Relaxed surfaces of Cs4Ta2S11 (Pca21)

Miller indices refer to the conventional cell with roughly a = 14.3 Å, b = 8.2 Å, c = 18.9 Å. A slab's termination, or an adsorbate's site, needn't be the most stable one. Unless it was free, the lattice is the bulk crystal's, which may come from another functional.

A (001) slab (16 Cs, 44 S and 8 Ta atoms), relaxed in r2SCAN+rVV10 with the first 42 atoms held:
68
Lattice="7.9969 0 0 0 13.8578 0 0 0 34.5969" pbc="T T F"
S 1.986 3.458 12.594
S 6.011 10.387 12.594
S 0.392 0.574 12.733
Cs 6.505 4.066 12.735
S 7.605 7.503 12.733
Cs 1.492 10.995 12.735
S 3.716 0.415 12.817
S 4.281 7.343 12.817
S 3.361 3.619 14.14
S 4.636 10.548 14.14
Ta 1.799 1.762 14.414
Ta 6.198 8.691 14.414
S 5.912 6.461 15.384
S 2.085 13.39 15.384
Cs 1.553 6.331 15.476
Cs 6.444 13.259 15.476
S 0.142 2.651 15.637
S 7.855 9.58 15.637
S 3.318 0.978 16.224
S 4.679 7.907 16.224
Cs 5.277 3.691 17.298
Cs 2.72 10.62 17.298
S 2.146 4.257 18.234
S 5.851 11.186 18.234
S 5.932 0.821 18.956
S 2.065 7.75 18.956
Cs 1.433 0.997 19.102
S 0.291 4.532 19.113
Cs 6.563 7.926 19.102
S 7.706 11.461 19.113
Ta 2.122 5.842 20.125
Ta 5.874 12.771 20.125
S 4.511 5.376 20.374
S 3.486 12.305 20.374
S 1.986 3.471 21.703
S 6.011 10.4 21.703
Cs 6.505 2.863 21.843
S 0.392 6.355 21.841
Cs 1.492 9.792 21.843
S 7.605 13.284 21.841
S 3.716 6.514 21.925
S 4.281 13.443 21.925
Cs 2.705 10.102 8.369
S 2.172 2.616 9.076
S 5.919 9.604 9.051
S 5.942 6.106 9.848
S 2.072 12.985 9.868
S 0.329 2.416 10.026
S 7.724 9.347 10.044
Cs 1.546 5.834 10.166
Cs 6.483 12.962 10.186
Ta 2.13 1.088 10.994
Ta 5.891 7.997 10.994
S 4.486 1.589 11.278
S 3.498 8.487 11.264
S 3.353 3.306 23.25
S 4.608 10.291 23.234
Ta 1.794 5.175 23.538
Ta 6.223 12.084 23.551
Cs 1.711 0.336 24.303
Cs 6.41 7.653 24.364
S 5.997 0.47 24.521
S 2.108 7.393 24.471
S 0.121 4.26 24.746
S 7.871 11.121 24.701
S 3.259 5.951 25.41
S 4.814 12.877 25.441
Cs 5.156 3.301 26.161

A (010) slab (32 Cs, 88 S and 16 Ta atoms), relaxed in r2SCAN+rVV10 with the first 72 atoms held:
136
Lattice="13.8578 0 0 0 18.2169 0 0 0 33.3981" pbc="T T F"
S 9.58 0.161 12.559
S 11.207 9.27 12.559
S 2.651 0.161 12.843
S 4.278 9.27 12.843
S 4.532 3.637 12.992
S 2.397 12.746 12.992
S 6.355 6.366 13.093
S 0.574 15.474 13.093
Cs 0.997 3.627 14.134
Cs 5.932 12.735 14.134
Cs 9.792 6.368 14.193
Cs 10.995 15.476 14.193
Cs 6.331 0 14.253
Cs 0.598 9.109 14.253
Ta 5.167 8.047 14.5
Ta 1.762 17.155 14.5
S 3.471 6.227 14.686
S 3.458 15.336 14.686
S 4.257 2.759 14.846
S 7.75 3.481 14.766
Ta 5.842 4.65 14.823
S 7.396 9.017 14.785
S 2.671 11.867 14.846
S 13.037 12.589 14.766
Ta 1.087 13.758 14.823
S 13.39 18.125 14.785
Cs 10.62 1.823 15.421
Cs 10.167 10.931 15.421
S 0.978 0.748 16.019
S 5.951 9.857 16.019
S 3.31 7.773 16.062
S 3.619 16.881 16.062
S 12.305 4.898 16.187
S 8.482 14.007 16.187
S 6.514 6.45 16.417
S 0.415 15.558 16.417
S 13.443 6.45 16.981
S 7.343 15.558 16.981
S 5.376 4.898 17.211
S 1.553 14.007 17.211
S 10.239 7.773 17.337
S 10.548 16.881 17.337
S 7.907 0.748 17.379
S 12.88 9.857 17.379
Cs 3.691 1.823 17.977
Cs 3.238 10.931 17.977
S 11.186 2.759 18.552
S 0.821 3.481 18.633
Ta 12.771 4.65 18.575
S 0.468 9.017 18.613
S 9.6 11.867 18.552
S 6.108 12.589 18.633
Ta 8.016 13.758 18.575
S 6.461 18.125 18.613
S 10.4 6.227 18.712
S 10.387 15.336 18.712
Ta 12.096 8.047 18.898
Ta 8.691 17.155 18.898
Cs 13.259 0 19.145
Cs 7.527 9.109 19.145
Cs 2.863 6.368 19.205
Cs 4.066 15.476 19.205
Cs 7.926 3.627 19.264
Cs 12.861 12.735 19.264
S 13.284 6.366 20.305
S 7.503 15.474 20.305
S 11.461 3.637 20.407
S 9.326 12.746 20.407
S 9.58 0.161 20.556
S 11.207 9.27 20.556
S 2.651 0.161 20.84
S 4.278 9.27 20.84
S 12.513 5.007 8.207
S 8.274 14.115 8.207
S 13.592 6.507 9.129
S 7.195 15.616 9.129
S 10.366 7.738 9.293
S 10.421 16.846 9.293
S 7.82 0.715 9.388
S 12.967 9.824 9.388
Cs 3.68 1.855 9.989
Cs 3.248 10.963 9.989
S 11.205 2.829 10.337
S 9.582 11.937 10.337
Ta 12.816 4.655 10.563
Ta 7.97 13.764 10.563
S 0.873 3.434 10.7
S 10.48 6.223 10.707
S 6.056 12.542 10.7
S 10.306 15.332 10.707
S 6.406 0.055 10.766
S 0.523 9.163 10.766
Ta 12.156 8.051 10.9
Ta 8.631 17.159 10.9
Cs 2.729 6.391 11.24
Cs 4.2 15.499 11.24
Cs 12.97 0.164 11.295
Cs 7.817 9.273 11.295
Cs 8.045 3.446 11.377
Cs 12.742 12.555 11.377
S 11.452 3.497 12.299
S 9.335 12.606 12.299
S 13.28 6.341 12.376
S 7.507 15.449 12.376
S 6.351 6.341 21.023
S 0.578 15.449 21.023
S 4.523 3.497 21.099
S 2.406 12.606 21.099
Cs 1.116 3.446 22.021
Cs 5.813 12.555 22.021
Cs 6.041 0.164 22.103
Cs 0.888 9.273 22.103
Cs 9.658 6.391 22.158
Cs 11.129 15.499 22.158
Ta 5.227 8.051 22.498
Ta 1.702 17.159 22.498
S 13.335 0.055 22.632
S 7.452 9.163 22.632
S 7.802 3.434 22.698
S 3.552 6.223 22.692
S 12.985 12.542 22.698
S 3.377 15.332 22.692
Ta 5.888 4.655 22.836
Ta 1.041 13.764 22.836
S 4.276 2.829 23.061
S 2.653 11.937 23.061
Cs 10.609 1.855 23.409
Cs 10.177 10.963 23.409
S 0.891 0.715 24.01
S 6.038 9.824 24.01
S 3.437 7.738 24.105
S 3.492 16.846 24.105
S 6.663 6.507 24.269
S 0.266 15.616 24.269
S 5.584 5.007 25.191
S 1.345 14.115 25.191

A (001) slab (16 Cs, 44 S and 8 Ta atoms), relaxed in r2SCAN+rVV10 with the first 34 atoms held:
68
Lattice="7.9969 0 0 0 13.8578 0 0 0 33.5223" pbc="T T F"
S 1.986 3.458 12.594
S 6.011 10.387 12.594
S 0.392 0.574 12.733
Cs 6.505 4.066 12.735
S 7.605 7.503 12.733
Cs 1.492 10.995 12.735
S 3.716 0.415 12.817
S 4.281 7.343 12.817
S 3.361 3.619 14.14
S 4.636 10.548 14.14
Ta 1.799 1.762 14.414
Ta 6.198 8.691 14.414
S 5.912 6.461 15.384
S 2.085 13.39 15.384
Cs 1.553 6.331 15.476
Cs 6.444 13.259 15.476
S 0.142 2.651 15.637
S 7.855 9.58 15.637
S 3.318 0.978 16.224
S 4.679 7.907 16.224
Cs 5.277 3.691 17.298
Cs 2.72 10.62 17.298
S 2.146 4.257 18.234
S 5.851 11.186 18.234
S 5.932 0.821 18.956
S 2.065 7.75 18.956
Cs 1.433 0.997 19.102
S 0.291 4.532 19.113
Cs 6.563 7.926 19.102
S 7.706 11.461 19.113
Ta 2.122 5.842 20.125
Ta 5.874 12.771 20.125
S 4.511 5.376 20.374
S 3.486 12.305 20.374
Cs 5.26 3.223 8.466
Cs 2.737 10.152 8.466
S 2.058 2.694 9.034
S 5.939 9.623 9.034
S 5.938 6.156 9.81
S 2.058 13.085 9.81
S 0.238 2.41 9.995
S 7.759 9.339 9.995
Cs 1.493 5.935 10.327
Cs 6.504 12.864 10.327
Ta 2.095 1.136 11.037
Ta 5.902 8.065 11.037
S 4.491 1.59 11.273
S 3.506 8.519 11.273
S 1.966 3.474 21.654
S 6.031 10.403 21.654
S 0.389 6.377 21.813
S 7.608 13.306 21.813
Cs 6.474 2.857 21.93
S 3.694 6.508 21.927
Cs 1.523 9.786 21.93
S 4.303 13.437 21.927
S 3.328 3.299 23.206
S 4.669 10.228 23.206
Ta 1.758 5.135 23.526
Ta 6.239 12.064 23.526
S 5.878 0.429 24.497
S 2.118 7.358 24.497
Cs 1.613 0.55 24.554
Cs 6.384 7.479 24.554
S 0.094 4.234 24.689
S 7.903 11.163 24.689
S 3.226 5.864 25.37
S 4.771 12.793 25.37

A (110) slab (32 Cs, 88 S and 16 Ta atoms), relaxed in r2SCAN+rVV10 with the first 46 atoms held:
136
Lattice="15.9997 0 0 0 18.2169 0 0 0 30.0389" pbc="T T F"
Cs 8.418 12.735 12.535
S 12.22 12.746 12.738
Cs 8.704 0 12.838
Ta 15.373 8.047 12.816
Ta 0.119 4.65 12.873
S 5.184 7.773 12.894
S 12.365 0.161 12.994
S 3.087 14.007 13.011
S 5.452 16.881 13.048
Ta 7.996 4.65 13.087
Cs 15.853 12.735 13.515
Cs 0.258 0 13.611
S 1.447 9.017 13.683
S 14.069 3.637 13.805
S 9.361 9.017 13.831
S 13.775 9.27 13.807
S 1.743 3.481 13.877
S 9.677 3.481 13.991
S 7.493 9.857 14.177
Cs 11.732 6.368 14.515
Cs 4.164 10.931 14.517
S 15.698 6.366 14.628
Cs 4.556 1.823 14.744
S 7.782 6.45 14.803
S 6.399 4.898 14.923
Cs 12.774 15.476 15.116
Cs 3.226 6.368 15.394
S 9.601 14.007 15.587
S 8.218 15.558 15.707
Cs 11.444 10.931 15.766
S 0.301 15.474 15.882
Cs 11.835 1.823 15.992
Cs 4.267 15.476 15.995
S 8.507 0.748 16.333
S 6.322 12.589 16.519
S 14.257 12.589 16.633
S 2.225 0.161 16.703
S 1.931 12.746 16.705
S 6.638 18.125 16.679
S 14.553 18.125 16.827
Cs 15.742 9.109 16.899
Cs 0.147 3.627 16.995
Ta 8.004 13.758 17.423
S 3.635 9.27 17.516
Ta 15.881 13.758 17.637
Ta 0.627 17.155 17.694
Cs 0.979 15.358 8.51
S 13.589 14.012 8.591
S 12.216 15.568 8.768
Cs 7.959 6.416 8.874
Cs 15.428 10.905 9.034
S 4.376 15.44 8.975
Cs 8.261 15.495 9.006
S 12.569 0.743 9.322
Cs 15.764 1.762 9.255
S 10.347 12.552 9.574
S 2.649 0.047 9.746
S 10.669 0.002 9.699
S 2.343 12.5 9.682
S 6.281 0.183 9.834
S 5.982 12.706 9.848
Cs 3.959 9.329 10.094
Cs 4.123 3.482 10.313
S 0.894 4.906 10.539
S 14.54 7.757 10.505
Ta 11.993 13.77 10.455
S 7.641 9.236 10.587
Ta 3.939 13.734 10.729
S 14.822 16.898 10.679
Ta 4.674 17.163 10.735
S 7.758 3.614 10.834
Cs 11.307 9.368 11.049
Ta 12.423 17.193 11.08
Cs 11.496 3.357 11.211
S 13.433 11.94 11.272
S 5.307 11.905 11.634
S 3.136 0.661 11.678
S 2.511 15.525 11.725
S 10.679 15.508 11.657
S 5.989 6.23 11.754
S 13.993 6.224 11.8
S 1.493 6.446 11.812
S 6.018 15.342 11.78
S 13.98 15.361 11.787
S 9.347 6.375 11.865
S 0.849 9.842 11.876
S 14.75 2.755 12.068
S 6.637 2.748 12.337
Ta 7.577 8.051 12.506
S 10.53 7.873 17.316
S 12.914 4.9 17.372
S 10.814 16.86 17.681
S 3.803 3.632 17.752
Cs 7.313 9.124 17.808
Cs 7.505 3.593 18.002
Ta 8.41 17.153 18.077
S 9.376 11.859 18.164
S 9.94 6.293 18.534
S 1.25 11.877 18.456
S 15.159 0.715 18.642
S 13.488 6.45 18.649
S 6.651 15.463 18.631
S 2.058 6.199 18.694
S 1.998 15.329 18.7
S 14.504 15.55 18.653
S 10.655 2.85 18.753
S 5.354 6.39 18.776
S 12.846 9.894 18.764
S 9.94 15.325 18.793
S 2.632 2.775 19.228
Ta 3.579 8.046 19.425
Cs 4.557 12.525 19.415
Ta 11.32 8.071 19.644
S 8.231 12.759 19.638
Cs 4.768 0.14 19.682
Ta 12.057 4.674 19.681
S 1.198 7.686 19.839
S 8.3 0.2 19.891
S 15.052 14 19.93
Ta 4.061 4.65 20.029
S 1.431 16.859 19.983
S 9.98 3.663 20.528
Cs 11.769 0.342 20.6
S 13.391 8.977 20.559
S 9.726 9.309 20.587
Cs 11.641 12.44 20.553
S 13.585 3.414 20.707
S 5.347 9.105 20.771
S 5.714 3.445 20.907
S 3.444 9.818 21.16
Cs 0.222 10.604 21.32
S 11.579 6.373 21.386
Cs 7.817 6.406 21.498
Cs 0.514 2.297 21.631
S 3.886 6.479 21.677
S 2.509 4.953 21.889

A (012) slab (32 Cs, 88 S and 16 Ta atoms), relaxed in r2SCAN+rVV10 with the first 72 atoms held:
136
Lattice="13.8578 0 0 0 24.2417 0 0 0 31.544" pbc="T T F"
S 6.461 6.583 12.73
S 0.468 18.703 12.73
S 0.574 2.956 12.842
S 6.355 15.077 12.842
Ta 1.087 0.525 13.011
Ta 5.842 12.646 13.011
Cs 13.259 6.301 13.191
Cs 7.527 18.421 13.191
Cs 3.691 8.441 13.516
Cs 3.238 20.562 13.516
Cs 10.995 2.232 13.67
Cs 9.792 14.353 13.67
S 3.458 1.801 13.949
S 3.471 13.922 13.949
S 12.305 11.933 14.199
S 8.482 24.054 14.199
S 9.58 5.491 14.357
S 11.207 17.612 14.357
S 2.651 5.303 14.57
S 11.186 8.765 14.565
S 4.278 17.424 14.57
S 9.6 20.886 14.565
Ta 1.762 3.291 15.009
S 5.376 11.257 14.969
Ta 5.167 15.412 15.009
S 1.553 23.378 14.969
S 0.821 9.254 15.102
S 6.108 21.375 15.102
S 0.415 0.826 15.396
S 6.514 12.947 15.396
Cs 6.331 4.252 15.524
Cs 0.598 16.373 15.524
Cs 7.926 8.947 15.673
Cs 12.861 21.068 15.673
S 7.343 0.454 15.82
Ta 12.771 10.171 15.83
S 13.443 12.575 15.82
Ta 8.016 22.292 15.83
S 13.39 3.832 15.863
S 7.396 15.953 15.863
S 3.619 2.055 16.002
S 3.31 14.176 16.002
S 11.461 8.201 16.538
S 9.326 20.322 16.538
S 10.548 1.214 16.96
S 4.532 7.818 16.976
S 10.4 11.266 16.974
S 10.239 13.335 16.96
S 2.397 19.938 16.976
S 10.387 23.387 16.974
S 0.978 3.649 17.345
S 5.951 15.77 17.345
Cs 2.863 11.046 17.437
Cs 4.066 23.167 17.437
Cs 10.62 4.851 17.604
Cs 10.167 16.972 17.604
S 4.257 5.934 17.79
Cs 0.997 7.056 17.827
S 2.671 18.054 17.79
Cs 5.932 19.177 17.827
S 7.75 6.529 18.205
S 13.037 18.65 18.205
Ta 8.691 0.389 18.314
S 13.284 10.318 18.262
Ta 12.096 12.51 18.314
S 7.503 22.439 18.262
S 7.907 2.752 18.367
S 12.88 14.873 18.367
S 6.461 1.307 18.739
S 0.468 13.427 18.739
S 6.355 9.801 18.852
S 0.574 21.922 18.852
S 8.482 4.838 8.239
S 12.305 16.959 8.239
S 9.64 1.677 8.625
S 11.147 13.798 8.625
S 6.157 2.158 9.27
S 0.772 14.279 9.27
Cs 12.868 2.123 9.721
Cs 7.919 14.244 9.721
Ta 8.066 3.121 9.879
S 7.394 5.512 9.861
Ta 12.72 15.241 9.879
S 13.392 17.633 9.861
S 9.483 1.218 10.655
S 11.304 13.339 10.655
S 10.577 6.44 10.889
S 10.21 18.561 10.889
S 2.431 1.038 11.043
S 10.466 4.369 11.016
S 4.498 13.158 11.043
S 10.321 16.49 11.016
Cs 4.291 4.173 11.296
Cs 10.411 9.959 11.291
Cs 2.638 16.294 11.296
Cs 10.376 22.08 11.291
S 4.297 11.203 11.7
S 2.632 23.324 11.7
Cs 5.929 0.258 12.057
Cs 0.999 12.379 12.057
S 7.77 11.847 12.213
S 13.017 23.968 12.213
S 7.582 3.393 12.342
Ta 8.709 5.624 12.272
S 7.916 7.974 12.268
S 13.204 15.514 12.342
Ta 12.078 17.745 12.272
S 12.871 20.095 12.268
Cs 13.311 0.82 19.041
Ta 5.84 7.382 19.043
Cs 7.476 12.94 19.041
Ta 1.089 19.503 19.043
Cs 3.863 3.287 19.759
Cs 3.066 15.408 19.759
S 3.433 8.629 19.917
Cs 9.625 9.141 19.865
S 3.496 20.75 19.917
Cs 11.162 21.262 19.865
S 9.587 0.189 20.345
S 11.2 12.31 20.345
S 2.811 0.048 20.438
S 4.118 12.169 20.438
S 5.428 6.051 21.033
Ta 5.088 10.178 21.024
S 1.5 18.172 21.033
Ta 1.841 22.299 21.024
S 6.479 7.803 21.384
Cs 0.799 11.207 21.404
S 0.45 19.924 21.384
Cs 6.129 23.328 21.404
S 7.265 10.835 21.886
S 13.522 22.956 21.886
S 3.271 8.857 21.976
S 3.658 20.977 21.976
S 5.761 10.648 23.295
S 1.168 22.769 23.295
